Relaxed structures from a DFT study of the aqueous equilibrium [In(C3H2O4)(H2O)4]⁺ ⇌ [In(C3H2O4)(OH)(H2O)3] + H⁺; ligand, in any protonation state: malonate

They can include metastable forms and fragments. Learned potentials proposed many of the starting structures.

A dissolved species (3 C, 12 H, 1 In and 9 O atoms, charge +1, singlet), relaxed in B3LYP-D4 in a continuum of water:
25
pbc="F F F"
In -0.975 0.624 0.915
O 0.466 0.89 -0.7
C 0.672 0.09 -1.68
O -0.201 -0.619 -2.22
C 2.114 -0.013 -2.143
C 2.922 -0.875 -1.201
O 2.509 -1.375 -0.165
O 4.167 -1.049 -1.625
H 2.181 -0.445 -3.151
H 2.584 0.983 -2.167
O -2.282 2.315 0.173
O -2.175 -0.563 -0.531
O -0.173 1.927 2.282
O -2.511 -0.203 2.365
O 0.263 -1.189 1.439
H -2.415 -1.45 -0.214
H -2.456 3.004 0.837
H -0.215 -2.034 1.394
H -2.578 0.314 3.187
H 0.502 1.471 2.809
H -3.418 -0.265 2.018
H -1.538 -0.689 -1.304
H 1.048 -1.285 0.844
H -3.152 2.047 -0.168
H 4.66 -1.611 -0.996

A dissolved species (3 C, 10 H, 1 In and 8 O atoms, charge +1, singlet), relaxed in B3LYP-D4 in a continuum of water:
22
pbc="F F F"
In 0.492 -0.616 -1.367
O -1.033 0.294 0.026
C -0.651 -0.439 0.99
O 0.163 -1.383 0.77
C -1.042 -0.081 2.398
C -0.046 0.932 2.928
O 0.922 1.344 2.309
O -0.34 1.33 4.157
H -2.047 0.363 2.434
H -1.023 -0.964 3.055
O 1.933 0.796 -0.316
O 1.997 -1.62 -2.296
O 0.075 1.036 -2.81
O -1.205 -1.888 -2.154
H 0.321 1.98 4.467
H 2.093 1.624 -0.8
H 1.633 1.059 0.585
H 1.633 -2.381 -2.776
H -0.805 1.441 -2.713
H 0.151 0.782 -3.746
H -2.085 -1.488 -2.043
H -1.138 -2.122 -3.096

A dissolved species (3 C, 12 H, 1 In and 9 O atoms, charge +1, singlet), relaxed in B3LYP-D4 in a continuum of water:
25
pbc="F F F"
In -0.853 0.56 1.017
O 0.508 0.845 -0.667
C 0.612 0.094 -1.7
O -0.332 -0.527 -2.23
C 2.018 -0.066 -2.248
C 2.837 -0.989 -1.374
O 2.441 -1.545 -0.362
O 4.07 -1.152 -1.838
H 2.006 -0.48 -3.266
H 2.532 0.908 -2.282
O -2.063 2.394 0.46
O -2.211 -0.429 -0.438
O 0.246 1.516 2.462
O -2.388 -0.217 2.492
O 0.254 -1.377 1.33
H -1.622 -0.554 -1.249
H -2.228 3.006 1.198
H -0.288 -2.175 1.213
H -2.325 0.209 3.364
H -0.046 2.436 2.544
H -3.314 -0.113 2.213
H -2.504 -1.315 -0.163
H 1.015 -1.467 0.704
H -2.936 2.196 0.078
H 4.568 -1.759 -1.256

A dissolved species (3 C, 12 H, 1 In and 9 O atoms, charge +1, singlet), relaxed in B3LYP-D4 in a continuum of water:
25
pbc="F F F"
In -0.846 0.055 1.334
O 0.955 0.798 0.358
C 1.922 0.077 -0.078
O 2.278 -1.014 0.409
C 2.613 0.608 -1.321
C 1.763 0.383 -2.551
O 0.641 -0.099 -2.562
O 2.38 0.769 -3.661
H 2.788 1.691 -1.232
H 3.585 0.118 -1.479
O -1.98 1.78 0.407
O -1.233 -0.846 -0.691
O -0.763 0.901 3.204
O -2.733 -1.112 1.792
O 0.286 -1.776 1.936
H -1.27 -1.817 -0.685
H -2.539 2.27 1.034
H -0.113 -2.61 1.635
H -3.178 -0.811 2.604
H -0.995 1.841 3.151
H -3.409 -1.082 1.094
H -0.54 -0.6 -1.355
H 1.145 -1.665 1.427
H -2.565 1.532 -0.331
H 1.807 0.61 -4.437

A dissolved species (3 C, 10 H, 1 In and 8 O atoms, charge +1, singlet), relaxed in B3LYP-D4 in a continuum of water:
22
pbc="F F F"
In 0.665 0.141 0.158
O -1.045 -0.142 1.379
C -2.206 -0.544 0.96
O -3.104 -0.866 1.743
C -2.479 -0.563 -0.545
C -1.497 -1.324 -1.436
O -0.231 -1.045 -1.355
O -1.929 -2.152 -2.243
H -3.487 -0.955 -0.715
H -2.46 0.489 -0.881
O 1.718 1.335 1.704
O 2.504 0.286 -1.073
O 1.732 -1.572 1.126
O 0.043 2.141 -0.62
H 1.965 0.835 2.502
H 1.224 2.114 2.016
H 2.362 0.606 -1.981
H 3.199 0.851 -0.692
H 2.061 -2.241 0.5
H 1.178 -2.057 1.763
H -0.85 2.159 -1.008
H 0.636 2.503 -1.302

A dissolved species (3 C, 12 H, 1 In and 9 O atoms, charge +1, singlet), relaxed in B3LYP-D4 in a continuum of water:
25
pbc="F F F"
In -0.938 0.048 -0.538
O 2.834 0.821 0.227
C 2.699 -0.436 0.314
O 2.755 -1.228 -0.664
C 2.288 -0.992 1.692
C 0.796 -0.712 1.801
O 0.084 -1.22 0.84
O 0.317 0.01 2.689
H 2.828 -0.489 2.503
H 2.456 -2.077 1.728
O 0.445 1.778 -0.49
O -2.092 1.157 -2.039
O 0.428 -0.821 -2.036
O -1.906 0.843 1.3
O -2.428 -1.544 -0.883
H -1.889 2.108 -2.086
H -2.062 1.804 1.313
H -2.413 -2.247 -0.209
H 1.333 -0.982 -1.644
H 0.182 2.459 0.152
H -1.242 0.649 2.017
H 0.561 -0.273 -2.828
H -3.355 -1.251 -0.946
H 1.38 1.508 -0.242
H -3.061 1.086 -1.971

A dissolved species (3 C, 14 H, 1 In and 10 O atoms, charge +1, singlet), relaxed in B3LYP-D4 in a continuum of water:
28
pbc="F F F"
In 0.989 0.963 -0.633
O -0.331 0.267 0.898
C -1.569 -0.05 0.76
O -2.346 0.447 -0.073
C -2.056 -1.132 1.707
C -1.458 -2.487 1.403
O -2.108 -3.463 2.029
O -0.495 -2.703 0.685
H -3.151 -1.213 1.687
H -1.755 -0.879 2.738
O 1.682 -1.269 -0.299
O 1.068 3.069 0.408
O -0.182 -0.303 -2.318
O 2.656 0.927 1.003
O -0.846 2.245 -1.359
O 2.371 1.493 -2.046
H -0.957 2.251 -2.323
H 3.135 0.083 0.953
H 2.022 1.284 -2.925
H 0.25 3.541 0.18
H 0.133 -1.215 -2.423
H 0.905 -1.788 0.016
H 3.329 1.621 0.906
H 2.011 -1.725 -1.09
H -1.684 -4.322 1.836
H -1.589 1.691 -0.994
H -1.127 -0.385 -2.104
H 1.1 3.051 1.378

A dissolved species (3 C, 10 H, 1 In and 8 O atoms, charge +1, singlet), relaxed in B3LYP-D4 in a continuum of water:
22
pbc="F F F"
In -0.107 -0.64 -0.18
O -0.461 0.481 1.586
C -0.113 1.721 1.756
O -0.194 2.272 2.858
C 0.356 2.525 0.543
C 1.514 1.948 -0.273
O 1.409 0.739 -0.732
O 2.499 2.653 -0.512
H 0.619 3.536 0.868
H -0.507 2.594 -0.143
O 0.316 -1.819 -2.009
O -1.688 0.352 -1.411
O 1.281 -2.018 0.908
O -1.636 -2.18 0.288
H 1.152 -1.584 -2.449
H 0.34 -2.784 -1.881
H -2.314 -0.248 -1.853
H -2.233 0.992 -0.92
H 2.003 -2.372 0.36
H 1.71 -1.613 1.683
H -2.526 -1.821 0.453
H -1.422 -2.733 1.06

A dissolved species (3 C, 12 H, 1 In and 9 O atoms, charge +1, singlet), relaxed in B3LYP-D4 in a continuum of water:
25
pbc="F F F"
In -0.047 -0.079 -0.527
O -1.202 -0.652 1.234
C -0.867 -0.439 2.462
O -1.537 -0.861 3.415
C 0.382 0.399 2.74
C 1.664 -0.049 2.043
O 2.691 -0.227 2.709
O 1.65 -0.198 0.756
H 0.555 0.443 3.819
H 0.164 1.42 2.38
O -1.244 1.826 0.055
O 1.325 -0.989 -2.147
O -1.421 0.096 -2.266
O -0.506 -2.351 -0.702
O 1.066 1.76 -1.364
H -1.202 -2.575 -0.061
H 1.713 -1.844 -1.894
H 0.865 1.963 -2.293
H -2.32 0.391 -2.038
H -2.133 1.63 0.394
H -0.815 -2.678 -1.563
H -1.528 -0.722 -2.782
H -1.362 2.493 -0.641
H 2.076 -0.433 -2.414
H 2.033 1.678 -1.316

A dissolved species (3 C, 12 H, 1 In and 9 O atoms, charge +1, singlet), relaxed in B3LYP-D4 in a continuum of water:
25
pbc="F F F"
In -0.187 -0.279 0.391
O -1.089 -0.106 -1.586
C -0.593 0.531 -2.593
O -1.121 0.513 -3.714
C 0.672 1.361 -2.374
C 1.853 0.629 -1.742
O 1.67 0.022 -0.611
O 2.958 0.655 -2.296
H 0.988 1.799 -3.327
H 0.399 2.18 -1.686
O 1.105 -1.759 1.646
O -1.787 -0.825 1.836
O -1.398 1.703 0.447
O -0.705 -2.427 -0.281
O 0.749 1.1 1.986
H 2.056 -1.664 1.463
H 1.016 -1.646 2.607
H -1.87 -0.217 2.591
H -1.702 -1.718 2.216
H -2.192 1.655 -0.111
H -1.703 2.011 1.317
H -0.816 -2.473 -1.246
H -0.025 -3.08 -0.049
H 1.56 0.737 2.38
H 0.164 1.298 2.737

A dissolved species with 12 outer waters (3 C, 34 H, 1 In and 20 O atoms, charge +1, singlet), relaxed in B3LYP-D4 in a continuum of water:
58
pbc="F F F"
In -0.388 0.259 0.587
O -2.167 -0.063 1.74
C -3.346 -0.256 1.263
O -4.235 -0.83 1.916
C -3.67 0.274 -0.131
C -2.831 -0.282 -1.28
O -1.545 -0.296 -1.16
O -3.408 -0.668 -2.307
H -4.728 0.101 -0.35
H -3.486 1.362 -0.114
O 0.59 1.021 2.43
O 1.547 0.384 -0.433
O 0.05 -1.854 0.894
O -0.854 2.383 0.142
H 0.827 0.33 3.126
H 1.411 1.512 2.187
H 1.539 0.794 -1.345
H 2.141 0.969 0.099
H 0.928 -2.207 0.569
H -0.151 -2.233 1.792
H -1.035 2.848 1.003
H -0.089 2.862 -0.279
O -3.179 -2.373 3.922
H -3.574 -1.768 3.243
H -3.286 -1.909 4.766
O 1.071 -0.784 4.265
H 0.507 -1.553 4
H 1.98 -1.12 4.259
O 1.643 1.51 -2.86
H 2.521 1.128 -3.107
H 0.986 0.875 -3.235
O 2.299 -2.827 -0.125
H 2.297 -2.551 -1.075
H 3.094 -2.422 0.254
O 1.297 3.532 -1.004
H 1.238 4.434 -1.356
H 1.451 2.94 -1.777
O 2.615 2.336 1.122
H 2.282 2.977 0.453
H 3.535 2.577 1.307
O -2.268 -1.28 -4.744
H -2.62 -0.633 -5.375
H -2.702 -1.059 -3.883
O -0.575 -2.756 3.338
H -1.538 -2.624 3.564
H -0.374 -3.682 3.544
O 2.246 -2.066 -2.773
H 2.321 -2.836 -3.357
H 1.393 -1.622 -3.024
O 0.025 -0.624 -3.36
H -0.637 -0.859 -4.05
H -0.528 -0.54 -2.545
O -1.214 3.203 2.684
H -0.792 4.029 2.968
H -0.572 2.498 2.906
O 3.919 0.056 -3.403
H 4.605 0.149 -2.724
H 3.432 -0.769 -3.166

A dissolved species with 12 outer waters (3 C, 36 H, 1 In and 21 O atoms, charge +1, singlet), relaxed in B3LYP-D4 in a continuum of water:
61
pbc="F F F"
In -0.041 0.384 0.193
O -0.975 0.859 -1.772
C -0.396 1.279 -2.832
O -0.883 1.113 -3.97
C 0.926 2.024 -2.689
C 2.03 1.244 -1.983
O 1.804 0.759 -0.814
O 3.136 1.12 -2.538
H 1.279 2.34 -3.675
H 0.726 2.918 -2.074
O 1.247 -1.342 1.003
O -1.73 -0.121 1.508
O -0.87 2.509 0.348
O -0.674 -1.648 -0.92
O 0.905 1.271 2.113
H 2.19 -1.136 1.232
H 0.857 -1.881 1.735
H -1.424 -0.095 2.452
H -2.051 -1.053 1.375
H -1.848 2.554 0.162
H -0.743 2.976 1.206
H -1.098 -1.537 -1.809
H 0.127 -2.201 -1.096
H 1.9 1.38 2.114
H 0.657 0.695 2.872
O 3.526 1.644 2.047
H 3.814 0.725 1.816
H 3.917 1.831 2.914
O 1.699 -2.981 -1.214
H 1.679 -3.935 -1.04
H 1.805 -2.562 -0.335
O 4.705 -0.786 -1.326
H 4.487 -1.607 -1.793
H 4.147 -0.091 -1.76
O 3.907 -0.903 1.248
H 4.23 -0.908 0.304
H 4.459 -1.537 1.729
O -0.235 3.702 2.769
H -0.911 3.595 3.456
H 0.274 2.861 2.78
O -0.43 -0.319 3.874
H -0.722 -0.182 4.787
H -0.285 -1.287 3.755
O -1.681 -1.613 -3.479
H -1.528 -0.694 -3.784
H -2.646 -1.712 -3.485
O -3.618 0.286 -1.507
H -3.761 -0.587 -1.112
H -2.642 0.36 -1.65
O -2.161 -2.731 1.048
H -1.701 -2.551 0.191
H -2.984 -3.197 0.842
O -3.535 2.621 -0.089
H -3.708 1.747 -0.517
H -3.993 2.584 0.764
O -0.094 -2.817 2.858
H 0.223 -3.675 3.177
H -0.889 -2.995 2.304
O -3.723 1.229 -4.198
H -3.933 0.855 -3.32
H -2.743 1.22 -4.198

A dissolved species (3 C, 9 H, 1 In and 8 O atoms, singlet), relaxed in B3LYP-D4 in a continuum of water:
21
pbc="F F F"
In 0.034 0.021 -0.901
O 1.516 -1.237 0.032
C 1.742 -1.351 1.298
O 2.518 -2.2 1.758
C 1.062 -0.37 2.255
C -0.456 -0.237 2.144
O -0.975 0.026 0.988
O -1.149 -0.345 3.164
H 1.483 0.627 2.034
H 1.324 -0.632 3.284
O -1.728 1.335 -1.541
O 1.076 1.956 -0.261
O -1.254 -1.828 -1.33
O 0.884 0.017 -2.769
H -2.474 1.314 -0.917
H -2.106 1.101 -2.406
H 0.655 2.4 0.496
H 1.122 2.624 -0.966
H -1.595 -1.884 -2.239
H -2.033 -1.901 -0.753
H 0.356 0.564 -3.369

A dissolved species (3 C, 11 H, 1 In and 9 O atoms, singlet), relaxed in B3LYP-D4 in a continuum of water:
24
pbc="F F F"
In -0.334 -0.049 -1.422
O -0.826 0.626 0.568
C 0.011 1.27 1.312
O 0.659 2.259 0.917
C 0.181 0.722 2.71
C 0.617 -0.758 2.768
O 1.055 -1.324 1.71
O 0.531 -1.324 3.878
H -0.781 0.802 3.239
H 0.917 1.318 3.269
O -0.744 -2.028 -0.354
O 0.179 2.13 -1.702
O 1.766 -0.353 -0.616
O -2.521 0.315 -1.842
O -0.119 -0.733 -3.339
H 0.785 -1.057 -3.468
H -0.206 -1.992 0.473
H -3.069 0.404 -1.044
H 1.632 -0.713 0.318
H 0.952 2.291 -2.269
H 2.256 -1.033 -1.106
H -2.949 -0.369 -2.384
H 0.439 2.401 -0.772
H -0.431 -2.807 -0.843

A dissolved species (3 C, 11 H, 1 In and 9 O atoms, singlet), relaxed in B3LYP-D4 in a continuum of water:
24
pbc="F F F"
In 0.926 0.96 -0.38
O -2.199 -1.835 2.631
C -2.066 -1.123 1.64
O -1.866 0.17 1.769
C -2.172 -1.693 0.234
C -0.984 -1.382 -0.668
O 0.119 -1.077 -0.083
O -1.125 -1.427 -1.906
H -3.083 -1.3 -0.242
H -2.28 -2.786 0.302
O 1.947 2.739 -0.574
O 2.902 -0.19 -0.338
O 0.708 0.428 -2.59
O -1.141 1.457 -0.214
O 1.016 1.009 1.91
H 3.615 0.279 0.128
H -1.285 2.406 -0.077
H 1.535 0.101 -2.982
H 0.174 0.655 2.257
H 2.253 2.838 -1.488
H 2.844 -1.067 0.077
H 0.082 -0.348 -2.578
H -1.635 0.73 0.874
H 1.714 0.457 2.3

A dissolved species (3 C, 7 H, 1 In and 7 O atoms, singlet), relaxed in B3LYP-D4 in a continuum of water:
18
pbc="F F F"
In 0.724 -0.418 -0.878
O -1.297 -0.672 -0.331
C -1.84 -0.168 0.737
O -2.965 -0.512 1.111
C -1.098 0.921 1.514
C 0.351 0.672 1.936
O 1.215 0.286 1.045
O 0.683 0.893 3.104
H -1.682 1.169 2.406
H -1.083 1.813 0.862
O 1.813 -0.917 -2.509
O 1.203 -2.511 -0.106
O 0.406 1.712 -1.647
H 1.826 -0.175 -3.133
H 1.184 -3.203 -0.789
H 0.605 -2.817 0.597
H 0.345 1.774 -2.616
H -0.391 2.153 -1.304

A dissolved species (3 C, 11 H, 1 In and 9 O atoms, singlet), relaxed in B3LYP-D4 in a continuum of water:
24
pbc="F F F"
In 0.424 1.323 -0.068
O -0.769 -3.71 -1.843
C -0.653 -2.758 -1.044
O 0.469 -2.291 -0.65
C -1.956 -2.149 -0.488
C -1.784 -0.77 0.11
O -1.281 0.116 -0.681
O -2.084 -0.539 1.3
H -2.678 -2.088 -1.316
H -2.365 -2.843 0.261
O 1.13 -0.477 1.09
O -0.74 1.703 1.831
O 1.409 0.131 -1.742
O -0.005 3.054 -1.078
O 2.416 2.11 0.644
H 0.724 -0.567 1.967
H 0.843 -1.283 0.548
H -1.404 0.952 1.797
H -1.254 2.527 1.799
H 2.38 0.168 -1.752
H 1.175 -0.816 -1.593
H 0.817 3.476 -1.372
H 2.767 1.668 1.437
H 2.419 3.062 0.843

A dissolved species (3 C, 7 H, 1 In and 7 O atoms, singlet), relaxed in B3LYP-D4 in a continuum of water:
18
pbc="F F F"
In -0.832 0.805 0.333
O 2.981 -0.883 0.776
C 1.797 -0.72 0.472
O 1.081 0.224 1.005
C 1.139 -1.692 -0.51
C 0.359 -1.122 -1.696
O -0.573 -0.242 -1.478
O 0.593 -1.546 -2.831
H 1.906 -2.372 -0.893
H 0.419 -2.29 0.077
O -1.894 -0.962 1.293
O 0.067 2.608 -0.76
O -2.297 1.952 1.127
H -2.336 -0.748 2.132
H -1.33 -1.732 1.478
H 0.16 3.408 -0.215
H 0.948 2.443 -1.138
H -2.187 2.869 0.829

A dissolved species (3 C, 11 H, 1 In and 9 O atoms, singlet), relaxed in B3LYP-D4 in a continuum of water:
24
pbc="F F F"
In 1.113 -0.742 -0.321
O -2.279 0.511 -0.799
C -2.974 0.395 0.269
O -4.169 0.038 0.283
C -2.32 0.755 1.617
C -0.822 0.532 1.654
O -0.421 -0.617 1.229
O -0.047 1.426 2.052
H -2.548 1.808 1.839
H -2.785 0.142 2.403
O 2.281 0.716 0.949
O 2.392 -0.49 -2.171
O -0.614 -1.668 -1.462
O 1.982 -2.553 0.09
O 0.204 1.128 -1.16
H 1.556 1.077 1.539
H 2.92 0.277 1.536
H 2.567 0.431 -2.43
H 3.261 -0.921 -2.105
H -0.469 -1.765 -2.418
H -1.39 -1.066 -1.363
H 2.852 -2.412 0.494
H 0.506 1.944 -0.729
H -0.795 1.053 -0.995

A dissolved species (3 C, 11 H, 1 In and 9 O atoms, singlet), relaxed in B3LYP-D4 in a continuum of water:
24
pbc="F F F"
In 0.422 1.324 -0.064
O -0.768 -3.738 -1.824
C -0.654 -2.766 -1.049
O 0.467 -2.289 -0.663
C -1.96 -2.143 -0.515
C -1.783 -0.771 0.097
O -1.28 0.122 -0.686
O -2.077 -0.553 1.291
H -2.663 -2.067 -1.36
H -2.395 -2.838 0.218
O 1.137 -0.481 1.082
O -0.735 1.684 1.843
O 1.404 0.14 -1.746
O -0.008 3.058 -1.069
O 2.415 2.115 0.649
H 0.737 -0.574 1.962
H 0.846 -1.285 0.54
H -1.398 0.933 1.802
H -1.25 2.508 1.821
H 2.375 0.175 -1.758
H 1.168 -0.808 -1.602
H 0.81 3.538 -1.268
H 2.778 1.654 1.425
H 2.41 3.061 0.876

A dissolved species with 12 outer waters (3 C, 33 H, 1 In and 20 O atoms, singlet), relaxed in B3LYP-D4 in a continuum of water:
57
pbc="F F F"
In 0.248 0.439 -0.504
O 1.859 -0.771 0.348
C 2.204 -0.882 1.585
O 3.129 -1.622 1.955
C 1.486 -0.041 2.64
C -0.034 -0.001 2.566
O -0.597 0.376 1.485
O -0.705 -0.301 3.579
H 1.835 0.996 2.495
H 1.803 -0.374 3.633
O -1.518 1.65 -1.066
O 1.373 2.274 0.106
O -1.041 -1.351 -0.846
O 1.086 0.498 -2.439
H -2.269 1.546 -0.423
H -1.852 1.384 -1.969
H 0.805 3.088 0.241
H 2.033 2.485 -0.602
H -1.222 -1.527 -1.805
H -0.685 -2.207 -0.476
H 0.456 0.95 -3.022
O 0.006 -3.647 0.055
H 0.841 -3.572 -0.473
H -0.452 -4.427 -0.294
O -2.148 3.527 2.137
H -2.688 2.85 1.662
H -2.777 4.211 2.41
O -0.134 4.416 0.555
H -0.529 4.748 -0.266
H -0.902 4.122 1.112
O 2.268 -2.949 -1.297
H 2.003 -2.653 -2.199
H 2.215 -2.13 -0.751
O 4.705 -3.063 0.16
H 4.194 -2.535 0.815
H 4.047 -3.191 -0.551
O 1.313 -1.822 -3.636
H 1.845 -1.741 -4.441
H 1.299 -0.905 -3.212
O -3.353 -0.363 2.777
H -3.914 -0.128 3.531
H -2.425 -0.327 3.122
O -2.179 0.902 -3.537
H -1.963 -0.058 -3.608
H -3.111 0.977 -3.793
O -1.383 -1.734 -3.505
H -0.429 -1.884 -3.73
H -1.875 -2.496 -3.848
O -3.463 1.504 0.807
H -3.463 0.791 1.501
H -4.388 1.634 0.551
O 3.048 2.285 -2.033
H 2.376 1.608 -2.326
H 2.973 3.013 -2.669
O 0.399 -1.264 5.914
H 0.01 -0.913 5.078
H -0.36 -1.399 6.5

A dissolved species with 12 outer waters (3 C, 35 H, 1 In and 21 O atoms, singlet), relaxed in B3LYP-D4 in a continuum of water:
60
pbc="F F F"
In -0.482 0.532 -0.841
O 1.366 -0.251 0.169
C 1.565 -0.394 1.414
O 2.559 -1.009 1.875
C 0.576 0.223 2.397
C -0.867 -0.207 2.185
O -1.379 -0.123 1.018
O -1.535 -0.608 3.165
H 0.603 1.312 2.232
H 0.88 0.017 3.426
O -2.022 2.273 -0.563
O 0.692 2.414 -0.054
O -2.556 -0.382 -1.558
O 0.028 1.242 -2.759
H -2.829 1.895 -0.143
H -2.346 2.569 -1.456
H 0.321 3.233 -0.417
H 1.646 2.383 -0.348
H -2.737 -0.101 -2.472
H -3.286 -0.01 -1.006
H 0.059 2.211 -2.728
O -0.061 -1.541 -1.713
H 0.899 -1.729 -1.866
H -0.519 -1.736 -2.571
O -4.254 0.843 0.21
H -4.289 0.387 1.093
H -5.157 1.133 0.015
O 3.238 2.148 -0.876
H 3.106 1.589 -1.69
H 3.667 2.958 -1.189
O -0.194 -1.751 5.28
H -0.632 -2.602 5.432
H -0.698 -1.333 4.54
O -1.284 -2.016 -4.103
H -2.067 -2.577 -3.994
H -1.637 -1.109 -4.264
O 2.59 -2.028 -2.208
H 3.166 -2.15 -1.406
H 2.803 -2.758 -2.808
O 4.09 -2.267 0.028
H 3.555 -1.776 0.709
H 4.915 -1.766 -0.053
O -4.219 -0.468 2.589
H -4.624 0.021 3.321
H -3.261 -0.547 2.828
O -2.997 2.943 -3.013
H -3.965 2.979 -2.98
H -2.786 2.132 -3.532
O -1.995 0.661 -4.287
H -1.854 0.917 -5.211
H -1.148 0.903 -3.785
O 2.648 0.63 -3.047
H 1.676 0.833 -3.003
H 2.707 -0.319 -2.798
O 2.463 -2.024 4.456
H 2.495 -1.653 3.543
H 1.518 -1.95 4.728
O 3.902 -0.338 6.072
H 4.555 -0.895 6.521
H 3.393 -0.963 5.495
